Relaxed structures: I4/mmm Ba2HfS4(001) on F-43m AlAs(100)

5 cells of Ba2HfS4(001) on 8 of AlAs(100), with [120] along [001]; the film is strained by +3.0% and +3.0% in the plane and −1.4% along its normal. The learned potential PET-MAD placed the film on the substrate, for up to three pairs of terminations. DFT then relaxed up to 6 Å on each side of the interface, with the rest of the substrate held and the rest of the film rigid, and the same atoms of each slab alone.

The interface (56 Al, 56 As, 30 Ba, 15 Hf and 60 S atoms), relaxed in r2SCAN+rVV10:
217
Lattice="8.0146 8.0146 0 -8.0146 8.0146 0 0 0 53.76" pbc="T T F"
As -2.002 3.728 6.633
As 2.004 4.293 6.636
As -6.01 7.735 6.633
As 2.005 7.735 6.633
As -2.003 8.3 6.636
As 6.011 8.3 6.636
As -2.002 11.743 6.633
As 2.004 12.307 6.636
Al 2.007 2.007 6.812
Al -2.001 6.014 6.812
Al 6.014 6.014 6.812
Al 2.007 10.021 6.812
Al -4.006 4.005 8.105
Al 0 4.005 8.105
Al -8.013 8.013 8.105
Al -4.008 8.012 8.105
Al 0.002 8.013 8.105
Al 4.007 8.012 8.105
Al -4.006 12.02 8.105
Al 0 12.019 8.105
As 0.015 2 9.555
As -3.993 6.007 9.555
As -0.015 6.009 9.555
As 4.022 6.007 9.555
As -4.022 10.016 9.555
As 0.015 10.014 9.555
As 3.992 10.016 9.555
As -0.015 14.023 9.555
Al -2.004 2.004 10.968
Al 2.004 2.004 10.968
Al -6.011 6.011 10.968
Al -2.004 6.011 10.968
Al 2.004 6.011 10.968
Al 6.011 6.011 10.968
Al -2.004 10.018 10.968
Al 2.004 10.018 10.968
As -2.004 4.007 12.385
As 2.004 4.007 12.385
As -6.011 8.015 12.385
As -2.004 8.015 12.385
As 2.004 8.015 12.385
As 6.011 8.015 12.385
As -2.004 12.022 12.385
As 2.004 12.022 12.385
Al 0 0 13.802
Al -4.007 4.007 13.802
Al 0 4.007 13.802
Al 4.007 4.007 13.802
Al -4.007 8.015 13.802
Al 0 8.015 13.802
Al 4.007 8.015 13.802
Al 0 12.022 13.802
As 0 2.004 15.218
As -4.007 6.011 15.218
As 0 6.011 15.218
As 4.007 6.011 15.218
As -4.007 10.018 15.218
As 0 10.018 15.218
As 4.007 10.018 15.218
As 0 14.026 15.218
Al -2.004 2.004 16.635
Al 2.004 2.004 16.635
Al -6.011 6.011 16.635
Al -2.004 6.011 16.635
Al 2.004 6.011 16.635
Al 6.011 6.011 16.635
Al -2.004 10.018 16.635
Al 2.004 10.018 16.635
As -2.004 4.007 18.052
As 2.004 4.007 18.052
As -6.011 8.015 18.052
As -2.004 8.015 18.052
As 2.004 8.015 18.052
As 6.011 8.015 18.052
As -2.004 12.022 18.052
As 2.004 12.022 18.052
Al 0 0 19.486
Al 0.004 3.941 19.458
Al -4.007 4.007 19.469
Al 4.007 4.007 19.466
Al -4.004 7.978 19.477
Al 0 8.015 19.455
Al 4.004 8.051 19.477
Al -0.005 12.088 19.458
As -0.006 5.961 20.797
As 0.006 10.069 20.797
As 0.011 1.972 20.948
As -4 5.973 20.922
As 3.966 6.032 20.862
As -3.967 9.996 20.861
As 4 10.056 20.922
As -0.012 14.057 20.948
Al -1.938 5.864 22.276
Al 5.925 5.96 22.316
Al 1.929 6.056 22.259
Al -1.931 9.972 22.257
Al -5.926 10.07 22.315
Al 1.937 10.166 22.277
Al -5.986 6.079 22.37
Al 5.984 9.949 22.371
As -1.594 7.887 23.608
As 1.591 8.143 23.608
As 2.296 4.106 23.742
As -2.297 11.922 23.739
As -2.017 3.9 23.875
As 6.044 7.93 23.855
As -6.047 8.099 23.852
As 2.018 12.13 23.878
Al 3.724 7.705 24.411
Al -3.728 8.325 24.41
Al 0.224 3.341 24.527
Al -0.224 12.685 24.525
S 0.64 2.347 26.54
S -0.651 13.672 26.541
Ba -1.392 5.878 26.562
S 3.084 7.246 26.574
S -3.092 8.781 26.574
Ba 1.379 10.146 26.564
Ba -4.003 12.025 26.679
S 4.008 12.005 26.715
Ba -5.825 7.072 27
Ba 5.809 8.966 27.003
S -0.005 8.01 28.781
S 1.61 4.841 28.953
S -1.616 11.181 28.955
Hf 0.793 2.458 29.146
S -3.227 6.436 29.144
Hf 2.453 7.187 29.126
S 8.008 8.012 29.125
Hf -2.463 8.837 29.126
Hf 4.002 12.02 29.121
Hf -0.803 13.568 29.146
S -1.583 3.251 29.191
S 4.853 6.356 29.207
S 3.214 9.587 29.15
S -4.862 9.665 29.208
S 1.575 12.775 29.185
Ba 4.002 4.003 31.268
Ba -0.806 5.606 31.268
Ba -5.615 7.209 31.268
Ba 5.605 8.812 31.268
Ba 0.797 10.415 31.268
S 0.797 2.401 31.621
S 2.4 7.209 31.621
S -2.408 8.812 31.621
S 4.003 12.018 31.621
S -0.805 13.621 31.621
S 4.003 4.003 34.326
S -0.805 5.606 34.326
S -5.614 7.209 34.326
S 5.606 8.812 34.326
S 0.797 10.415 34.326
Ba 0.796 2.398 34.678
Ba 2.399 7.207 34.678
Ba -2.41 8.81 34.678
Ba 4.002 12.016 34.678
Ba -0.807 13.619 34.678
S -1.607 3.202 36.851
Hf 4.002 4.004 36.853
S 1.597 4.803 36.853
Hf -0.807 5.607 36.853
S -3.211 6.406 36.853
S 4.805 6.408 36.851
Hf -5.616 7.21 36.853
S -0.004 8.011 36.851
S 8.009 8.009 36.853
Hf 5.604 8.812 36.853
S -4.813 9.614 36.851
S 3.2 9.612 36.853
Hf 0.796 10.415 36.853
S -1.608 11.215 36.853
S 1.599 12.819 36.851
Ba 0.797 2.401 39.027
Ba 2.4 7.209 39.027
Ba -2.409 8.812 39.027
Ba 4.002 12.018 39.027
Ba -0.806 13.621 39.027
S 4.003 4.004 39.38
S -0.805 5.606 39.38
S -5.614 7.209 39.38
S 5.606 8.812 39.38
S 0.797 10.415 39.38
S 0.798 2.4 42.085
S 2.4 7.209 42.085
S -2.408 8.812 42.085
S 4.003 12.017 42.085
S -0.805 13.62 42.085
Ba 4.002 4.001 42.437
Ba -0.807 5.604 42.437
Ba -5.616 7.207 42.437
Ba 5.605 8.81 42.437
Ba 0.796 10.413 42.437
S -1.606 3.203 44.613
S 1.603 4.803 44.611
S -3.206 6.405 44.611
S 4.806 6.408 44.613
S -0.003 8.011 44.613
S -4.811 9.614 44.613
S 3.206 9.611 44.611
S -1.603 11.214 44.611
S 1.6 12.82 44.613
S 0 16.023 44.611
Hf 0.795 2.4 44.653
Hf 2.398 7.208 44.653
Hf -2.411 8.811 44.653
Hf 4.001 12.017 44.653
Hf -0.808 13.62 44.653
Ba 4.008 4.007 46.679
Ba -0.801 5.609 46.679
Ba -5.609 7.212 46.679
Ba 5.611 8.815 46.679
Ba 0.802 10.418 46.679
S 0.795 2.393 47.138
S 2.398 7.202 47.138
S -2.411 8.804 47.138
S 4.001 12.01 47.138
S -0.808 13.613 47.138

The strained slab of I4/mmm Ba2HfS4(001) alone (30 Ba, 15 Hf and 60 S atoms), relaxed in r2SCAN+rVV10:
105
Lattice="8.0146 8.0146 0 -8.0146 8.0146 0 0 0 33.6" pbc="T T F"
S 0.797 2.399 6.508
S 2.4 7.208 6.508
S -2.409 8.811 6.508
S 4.003 12.016 6.508
S -0.806 13.619 6.508
Ba 3.999 4.005 6.946
Ba -0.81 5.608 6.946
Ba -5.618 7.211 6.946
Ba 5.602 8.813 6.946
Ba 0.793 10.416 6.946
Hf 0.793 2.401 9
S -1.609 3.202 9.035
S 1.596 4.805 9.035
S -3.213 6.408 9.035
S 4.802 6.408 9.035
Hf 2.396 7.209 9
S -0.006 8.011 9.035
S 8.008 8.011 9.035
Hf -2.412 8.812 9
S -4.815 9.614 9.035
S 3.199 9.614 9.035
S -1.61 11.217 9.035
Hf 3.999 12.018 9
S 1.597 12.82 9.035
Hf -0.81 13.621 9
Ba 4.001 4.003 11.215
Ba -0.808 5.606 11.215
Ba -5.617 7.209 11.215
Ba 5.604 8.812 11.215
Ba 0.795 10.415 11.215
S 0.796 2.401 11.567
S 2.399 7.21 11.567
S -2.41 8.812 11.567
S 4.002 12.018 11.567
S -0.807 13.621 11.567
S 4.002 4.003 14.273
S -0.807 5.606 14.273
S -5.616 7.209 14.273
S 5.605 8.812 14.273
S 0.796 10.415 14.273
Ba 0.794 2.399 14.625
Ba 2.397 7.207 14.625
Ba -2.412 8.81 14.625
Ba 4 12.016 14.625
Ba -0.809 13.619 14.625
S -1.609 3.202 16.797
Hf 4 4.004 16.799
S 1.596 4.803 16.8
Hf -0.809 5.607 16.799
S -3.213 6.406 16.8
S 4.803 6.408 16.797
Hf -5.618 7.21 16.799
S -0.006 8.011 16.797
S 8.007 8.009 16.8
Hf 5.603 8.813 16.799
S -4.814 9.614 16.797
S 3.199 9.612 16.8
Hf 0.794 10.415 16.799
S -1.61 11.215 16.8
S 1.597 12.819 16.797
Ba 0.795 2.401 18.974
Ba 2.398 7.209 18.974
Ba -2.411 8.812 18.974
Ba 4.001 12.018 18.974
Ba -0.808 13.621 18.974
S 4.002 4.004 19.326
S -0.807 5.607 19.326
S -5.616 7.21 19.326
S 5.604 8.812 19.326
S 0.796 10.415 19.326
S 0.796 2.4 22.032
S 2.399 7.209 22.032
S -2.41 8.812 22.032
S 4.002 12.018 22.032
S -0.807 13.62 22.032
Ba 4 4.002 22.384
Ba -0.809 5.604 22.384
Ba -5.617 7.207 22.384
Ba 5.603 8.81 22.384
Ba 0.794 10.413 22.384
Hf 0.793 2.4 24.6
S -1.607 3.203 24.559
S 1.601 4.803 24.558
S -3.208 6.406 24.558
S 4.804 6.409 24.559
Hf 2.396 7.209 24.6
S -0.004 8.011 24.559
Hf -2.413 8.812 24.6
S -4.813 9.614 24.559
S 3.204 9.611 24.558
S -1.605 11.214 24.558
Hf 3.999 12.017 24.6
S 1.598 12.82 24.559
Hf -0.81 13.62 24.6
S -0.002 16.023 24.558
Ba 4.006 4.007 26.625
Ba -0.802 5.61 26.625
Ba -5.611 7.213 26.625
Ba 5.609 8.815 26.625
Ba 0.801 10.418 26.625
S 0.793 2.393 27.085
S 2.396 7.202 27.085
S -2.413 8.805 27.085
S 3.999 12.01 27.085
S -0.81 13.613 27.085

The interface (56 Al, 56 As, 30 Ba, 15 Hf and 60 S atoms), relaxed in r2SCAN+rVV10:
217
Lattice="8.0146 8.0146 0 -8.0146 8.0146 0 0 0 57.6" pbc="T T F"
As -2.001 3.984 7.265
As -6.008 7.992 7.265
As 2.006 7.992 7.265
As -2.001 11.999 7.265
Al -3.483 4.006 9.057
Al -0.526 4.009 9.061
Al -7.49 8.014 9.057
Al -4.533 8.017 9.061
Al 0.524 8.014 9.057
Al 3.482 8.017 9.061
Al -3.483 12.021 9.057
Al -0.526 12.024 9.061
As 0.004 2.005 10.373
As -4.003 6.012 10.373
As 0 6.012 10.376
As 4.011 6.012 10.373
As -4.007 10.019 10.376
As 0.004 10.02 10.373
As 4.007 10.019 10.376
As 0 14.026 10.376
Al 2.004 2.028 11.804
Al -2.004 6.035 11.804
Al 2.005 5.987 11.802
Al 6.011 6.035 11.804
Al -2.003 9.994 11.802
Al 2.004 10.042 11.804
Al 6.012 9.994 11.802
Al 2.005 14.001 11.802
As -2.004 4.007 13.214
As 2.004 4.007 13.214
As -6.011 8.015 13.214
As -2.004 8.015 13.214
As 2.004 8.015 13.214
As 6.011 8.015 13.214
As -2.004 12.022 13.214
As 2.004 12.022 13.214
Al 0 0 14.63
Al -4.007 4.007 14.63
Al 0 4.007 14.63
Al 4.007 4.007 14.63
Al -4.007 8.015 14.63
Al 0 8.015 14.63
Al 4.007 8.015 14.63
Al 0 12.022 14.63
As 0 2.004 16.047
As -4.007 6.011 16.047
As 0 6.011 16.047
As 4.007 6.011 16.047
As -4.007 10.018 16.047
As 0 10.018 16.047
As 4.007 10.018 16.047
As 0 14.026 16.047
Al -2.004 2.004 17.464
Al 2.004 2.004 17.464
Al -6.011 6.011 17.464
Al -2.004 6.011 17.464
Al 2.004 6.011 17.464
Al 6.011 6.011 17.464
Al -2.004 10.018 17.464
Al 2.004 10.018 17.464
As -2.004 4.007 18.881
As 2.004 4.007 18.881
As -6.011 8.015 18.881
As -2.004 8.015 18.881
As 2.004 8.015 18.881
As 6.011 8.015 18.881
As -2.004 12.022 18.881
As 2.004 12.022 18.881
Al 0 0 20.298
Al -4.007 4.007 20.298
Al 0 4.007 20.298
Al 4.007 4.007 20.298
Al -4.007 8.015 20.298
Al 0 8.015 20.298
Al 4.007 8.015 20.298
Al 0 12.022 20.298
As -0.038 1.993 21.725
As -4.023 6.004 21.743
As -0.038 6.011 21.688
As 4.031 6.02 21.709
As -4.001 10.004 21.707
As -0.033 10.03 21.725
As 4.029 10.032 21.714
As 0.025 14.028 21.708
Al 1.977 6.033 23.043
Al -6.017 9.952 23.082
Al 2.01 10.075 23.084
Al -1.961 14.052 23.115
Al -2.014 5.992 23.165
Al -2.039 10.014 23.177
Al 5.989 10.031 23.195
Al 1.992 14.018 23.193
As 2.021 3.985 24.376
As 2.024 8.06 24.429
As -6.04 8.006 24.609
As -1.959 7.98 24.585
As 6.02 8.007 24.629
As 1.979 12.012 24.615
As -2.03 12.07 24.568
As -1.94 4.022 24.652
Al 3.915 4.507 25.776
Al -4.002 4.712 25.794
Al -3.987 7.34 25.788
Al 3.935 7.506 25.802
Al 0.077 8.581 25.786
Al -0.052 11.384 25.805
Al 0.011 0.574 25.922
Al 0.154 3.586 25.851
As 3.122 5.987 27.38
As -0.483 9.991 27.613
As 0.313 2.118 27.658
As -4.417 6.021 27.896
S -2.808 5.86 29.511
S 3.082 9.196 29.746
S -0.503 15.405 29.74
S 1.435 4.605 29.805
S -2.161 11.227 29.809
Ba 0.084 7.541 29.992
Ba -5.092 9.676 29.984
Ba 0.975 12.424 29.996
Ba -1.976 2.69 30.052
Ba 4.58 6.127 30.257
S -5.823 6.921 31.98
S 0.516 2.06 32.133
S -2.686 8.467 32.098
S 0.492 10.048 32.124
Hf 1.324 4.478 32.25
S -1.112 5.271 32.201
Hf 2.937 9.301 32.204
Hf -1.903 10.877 32.246
S 3.655 11.753 32.151
Hf -0.272 15.668 32.18
Hf -3.485 6.09 32.307
S 2.12 6.904 32.354
S 5.358 8.524 32.358
S -4.319 11.671 32.397
S -1.025 13.259 32.42
Ba -1.888 2.879 34.417
Ba 4.524 6.085 34.417
Ba -0.285 7.688 34.417
Ba -5.094 9.291 34.417
Ba 1.318 12.497 34.417
S 1.319 4.482 34.769
S -3.49 6.085 34.769
S 2.922 9.291 34.769
S -1.887 10.894 34.769
S -0.284 15.703 34.769
S -1.887 2.879 37.475
S 4.525 6.085 37.475
S -0.284 7.688 37.475
S -5.093 9.29 37.475
S 1.319 12.496 37.475
Ba 1.317 4.48 37.827
Ba -3.492 6.083 37.827
Ba 2.92 9.289 37.827
Ba -1.889 10.892 37.827
Ba -0.286 15.701 37.827
S 0.516 2.076 40.002
Hf -1.889 2.88 40.002
S -1.086 5.284 40
Hf 4.523 6.085 40.002
S -5.894 6.886 40
S 2.119 6.885 40.002
Hf -0.286 7.688 40.002
S -2.69 8.488 40.002
S 5.326 8.489 40
Hf -5.095 9.291 40.002
S 0.517 10.092 40
S -4.292 11.695 40
S 3.722 11.693 40.002
Hf 1.317 12.497 40.002
S -1.087 13.296 40.002
Ba 1.318 4.482 42.176
Ba -3.491 6.085 42.176
Ba 2.921 9.291 42.176
Ba -1.888 10.894 42.176
Ba -0.285 15.703 42.176
S -1.887 2.88 42.528
S 4.525 6.085 42.528
S -0.284 7.688 42.528
S -5.093 9.291 42.528
S 1.319 12.497 42.528
S 1.319 4.482 45.234
S -3.49 6.085 45.234
S 2.922 9.29 45.234
S -1.887 10.893 45.234
S -0.284 15.702 45.234
Ba -1.889 2.877 45.586
Ba 4.523 6.083 45.586
Ba -0.286 7.686 45.586
Ba -5.094 9.289 45.586
Ba 1.317 12.495 45.586
S 0.521 2.076 47.76
Hf 1.316 4.481 47.802
S -1.084 5.284 47.762
Hf -3.492 6.084 47.802
S -5.893 6.887 47.762
S 2.124 6.884 47.76
S -2.685 8.487 47.76
S 5.327 8.49 47.762
Hf 2.919 9.29 47.802
S 0.519 10.093 47.762
Hf -1.89 10.893 47.802
S -4.29 11.696 47.762
S 3.727 11.693 47.76
S -1.082 13.296 47.76
Hf -0.287 15.702 47.802
Ba -1.882 2.882 49.828
Ba 4.529 6.088 49.828
Ba -0.28 7.691 49.828
Ba -5.088 9.294 49.828
Ba 1.324 12.5 49.828
S 1.316 4.474 50.287
S -3.493 6.077 50.287
S 2.919 9.283 50.287
S -1.89 10.886 50.287
S -0.287 15.695 50.287
